Relaxed structures from a DFT study of gaseous ReCl5; name: rhenium pentachloride

They can include metastable forms and fragments. An ion may have rearranged or come apart. Learned potentials proposed many of the starting structures.

The cation of ReCl5 (5 Cl and 1 Re atoms, charge +1, doublet), relaxed in ωB97X-D3(BJ):
6
pbc="F F F"
Re 0.071 -0.045 0.006
Cl 0.661 2.061 -0.312
Cl -1.608 -1.465 0.23
Cl -0.507 0.001 -2.126
Cl 1.862 -1.174 0.162
Cl -0.48 0.621 2.039

The anion of ReCl5 (5 Cl and 1 Re atoms, charge -1, quartet), relaxed in ωB97X-D3(BJ):
6
pbc="F F F"
Re 0.058 0.122 0.021
Cl 1.705 0.003 -1.619
Cl -1.288 0.875 1.763
Cl 1.66 -0.485 1.596
Cl -0.892 -1.883 -0.312
Cl -1.243 1.369 -1.45
